Relaxed surfaces of Ir2Sn3PbGe2 (P21)

Miller indices refer to the conventional cell with roughly a = 8.9 Å, b = 6.0 Å, c = 6.6 Å, beta = 104.3°. A slab's termination, or an adsorbate's site, needn't be the most stable one. Unless it was free, the lattice is the bulk crystal's, which may come from another functional.

A (100) slab with CH3 added as an adsorbate (CGe4H3Ir4Pb2Sn6), relaxed in RPBE with the first 8 atoms held:
20
Lattice="6.1855 0 0 0 6.6882 0 0 0 20.6624" pbc="T T F"
Pb 4.224 1.011 5.677
Sn 5.158 4.395 6.178
Sn 1.158 0.096 6.499
Sn 2.067 3.284 6.616
Ir 6.026 2.217 7.748
Ir 3.182 5.515 7.75
Ge 4.966 0.214 8.778
Ge 4.163 3.47 8.909
Ge 1.067 5.424 9.234
Ge 1.835 1.974 9.377
Ir 2.884 6.682 10.444
Ir 0.12 3.427 10.453
Sn 5.104 5.618 11.547
Sn 4.187 2.184 11.607
Sn 2.129 4.472 11.993
Pb 1.078 1.245 12.423
C 1.816 4.762 14.195
H 0.756 4.918 14.424
H 2.404 5.618 14.549
H 2.17 3.849 14.688
